Relaxed structures: R-3m KYS2(0001) on R-3m NaYS2(0001)

2 cells of KYS2(0001) on 2 of NaYS2(0001), with [11-20] along [11-20]; the film is strained by −1.7% and −1.7% in the plane and +1.2% along its normal. The learned potential PET-MAD placed the film on the substrate, for up to three pairs of terminations. DFT then relaxed up to 6 Å on each side of the interface, with the rest of the substrate held and the rest of the film rigid, and the same atoms of each slab alone.

The interface (6 K, 6 Na, 24 S and 12 Y atoms), relaxed in r2SCAN+rVV10:
48
Lattice="-1.9793 3.4283 0 -5.9381 -3.4283 0 0 0 56" pbc="T T F"
Na -3.988 -0.017 7.453
S -1.995 -1.152 8.802
S -5.93 -1.136 8.863
Y -1.961 1.151 10.315
Y -3.981 -2.298 10.381
S -3.938 0.014 11.856
S -0.023 -0.012 11.858
Na -5.938 -1.143 13.633
Na -1.979 -1.143 13.633
S -3.959 -2.286 15.396
S -1.979 1.143 15.396
Y -3.959 0 16.911
Y 0 0 16.911
S -5.938 -1.143 18.426
S -1.979 -1.143 18.426
Na -3.959 -2.286 20.189
Na -1.979 1.143 20.189
S -3.969 -0.009 21.947
S -7.899 0.008 21.972
Y -5.929 -1.141 23.496
Y -3.958 2.283 23.452
S -2.008 1.123 24.956
S -5.899 1.163 25.015
Na -3.966 -0.005 26.974
K -1.981 3.423 26.979
S -4.003 2.255 28.934
S -5.914 -1.134 28.993
Y -5.943 1.135 30.5
Y -1.993 1.13 30.457
S -3.953 -0.002 32.001
S -2.002 3.41 31.977
K -5.945 -1.153 34.153
K -3.965 2.276 34.153
S -5.945 1.132 36.323
S -1.987 1.132 36.323
Y -3.965 -0.01 37.836
Y -1.986 3.419 37.836
S -5.944 -1.152 39.349
S -3.965 2.276 39.349
K -5.945 1.133 41.517
K -1.986 1.133 41.517
S -3.953 -0.003 43.659
S -2.001 3.41 43.662
Y -5.931 -1.146 45.16
Y -3.982 2.264 45.196
S -5.944 1.135 46.674
S -1.984 1.134 46.701
K -7.901 -0.001 48.562

The strained slab of R-3m KYS2(0001) alone (6 K, 12 S and 6 Y atoms), relaxed in r2SCAN+rVV10:
24
Lattice="-1.9793 3.4283 0 -5.9381 -3.4283 0 0 0 34.56" pbc="T T F"
K -2 3.406 6.578
S -5.94 -1.154 8.403
S -3.964 2.273 8.425
Y -5.922 1.142 9.912
Y -2 1.121 9.94
S -7.909 -0.005 11.434
S -3.972 -0.017 11.439
K -5.941 -1.153 13.599
K -3.961 2.276 13.599
S -5.941 1.132 15.769
S -1.983 1.132 15.769
Y -3.961 -0.01 17.282
Y -1.982 3.419 17.282
S -5.94 -1.152 18.795
S -3.961 2.276 18.795
K -5.941 1.133 20.963
K -1.982 1.133 20.963
S -3.95 -0.003 23.105
S -1.997 3.41 23.108
Y -5.927 -1.146 24.607
Y -3.978 2.264 24.642
S -5.941 1.135 26.12
S -1.98 1.134 26.147
K -7.897 -0.001 28.008
